Relaxed crystal structures

Sr4LaSe5 (I4/mmm), relaxed in r2SCAN:
{"group": "I4/mmm", "cell": {"a": 4.397, "c": 31.231}, "sites": [["Sr", "4e", 0, 0, 0.1998], ["Sr", "4e", 0, 0, 0.4004], ["La", "2a", 0, 0, 0], ["Se", "2b", 0, 0, 0.5], ["Se", "4e", 0, 0, 0.0987], ["Se", "4e", 0, 0, 0.3003]]}

LiNd4Se5 (I4/m), relaxed in r2SCAN:
{"group": "I4/m", "cell": {"a": 9.349, "c": 5.928}, "sites": [["Li", "2a", 0, 0, 0], ["Nd", "8h", 0.2001, 0.4005, 0], ["Se", "2b", 0, 0, 0.5], ["Se", "8h", 0.0954, 0.7102, 0]]}

LiSc4Se5 (I4/m), relaxed in r2SCAN:
{"group": "I4/m", "cell": {"a": 8.617, "c": 5.445}, "sites": [["Li", "2a", 0, 0, 0], ["Sc", "8h", 0.2004, 0.3978, 0], ["Se", "2b", 0, 0, 0.5], ["Se", "8h", 0.0974, 0.7016, 0]]}

LiSn4Se5 (I4/m), relaxed in r2SCAN:
{"group": "I4/m", "cell": {"a": 9.318, "c": 5.859}, "sites": [["Li", "2a", 0, 0, 0], ["Sn", "8h", 0.2032, 0.4036, 0], ["Se", "2b", 0, 0, 0.5], ["Se", "8h", 0.0965, 0.7024, 0]]}

NaNd4Se5 (I4/m), relaxed in r2SCAN:
{"group": "I4/m", "cell": {"a": 9.436, "c": 5.954}, "sites": [["Na", "2a", 0, 0, 0], ["Nd", "8h", 0.2, 0.3972, 0], ["Se", "2b", 0, 0, 0.5], ["Se", "8h", 0.0974, 0.702, 0]]}

LiDy4Se5 (I4/m), relaxed in r2SCAN:
{"group": "I4/m", "cell": {"a": 9.016, "c": 5.7}, "sites": [["Li", "2a", 0, 0, 0], ["Dy", "8h", 0.1991, 0.3989, 0], ["Se", "2b", 0, 0, 0.5], ["Se", "8h", 0.0964, 0.7071, 0]]}

KLa4Se5 (C2/m), relaxed in r2SCAN:
{"group": "C2/m", "cell": {"a": 14.54, "b": 4.34, "c": 10.751, "beta": 119.91}, "sites": [["K", "2a", 0, 0, 0], ["La", "4i", 0.2006, 0, 0.793], ["La", "4i", 0.4051, 0, 0.6001], ["Se", "2c", 0, 0, 0.5], ["Se", "4i", 0.2009, 0, 0.3083], ["Se", "4i", 0.3901, 0, 0.1033]]}

NaY4Se5 (Immm), relaxed in r2SCAN:
{"group": "Immm", "cell": {"a": 4.09, "b": 5.757, "c": 20.509}, "sites": [["Na", "2a", 0, 0, 0], ["Y", "4i", 0, 0, 0.2038], ["Y", "4i", 0, 0, 0.3997], ["Se", "2d", 0.5, 0, 0.5], ["Se", "4j", 0.5, 0, 0.1031], ["Se", "4j", 0.5, 0, 0.3016]]}

TlHg4Se5 (R3m), relaxed in r2SCAN:
{"group": "R3m", "cell": {"a": 4.409, "c": 54.897}, "sites": [["Tl", "3a", 0, 0, 0], ["Hg", "3a", 0, 0, 0.1979], ["Hg", "3a", 0, 0, 0.4021], ["Hg", "3a", 0, 0, 0.5957], ["Hg", "3a", 0, 0, 0.8], ["Se", "3a", 0, 0, 0.0522], ["Se", "3a", 0, 0, 0.2468], ["Se", "3a", 0, 0, 0.4508], ["Se", "3a", 0, 0, 0.6448], ["Se", "3a", 0, 0, 0.8488]]}

AgHg4Se5 (R3m), relaxed in r2SCAN:
{"group": "R3m", "cell": {"a": 4.323, "c": 53.247}, "sites": [["Ag", "3a", 0, 0, 0], ["Hg", "3a", 0, 0, 0.2031], ["Hg", "3a", 0, 0, 0.4002], ["Hg", "3a", 0, 0, 0.605], ["Hg", "3a", 0, 0, 0.8017], ["Se", "3a", 0, 0, 0.0502], ["Se", "3a", 0, 0, 0.2528], ["Se", "3a", 0, 0, 0.451], ["Se", "3a", 0, 0, 0.6539], ["Se", "3a", 0, 0, 0.8518]]}

Ag4SbSe5 (I4/m), relaxed in r2SCAN:
{"group": "I4/m", "cell": {"a": 8.867, "c": 5.528}, "sites": [["Ag", "8h", 0.2049, 0.3936, 0], ["Sb", "2a", 0, 0, 0], ["Se", "2b", 0, 0, 0.5], ["Se", "8h", 0.0864, 0.7004, 0]]}

NaTh4Se5 (I4/mmm), relaxed in r2SCAN:
{"group": "I4/mmm", "cell": {"a": 4.191, "c": 29.603}, "sites": [["Na", "2a", 0, 0, 0], ["Th", "4e", 0, 0, 0.1972], ["Th", "4e", 0, 0, 0.4], ["Se", "2b", 0, 0, 0.5], ["Se", "4e", 0, 0, 0.0955], ["Se", "4e", 0, 0, 0.2983]]}
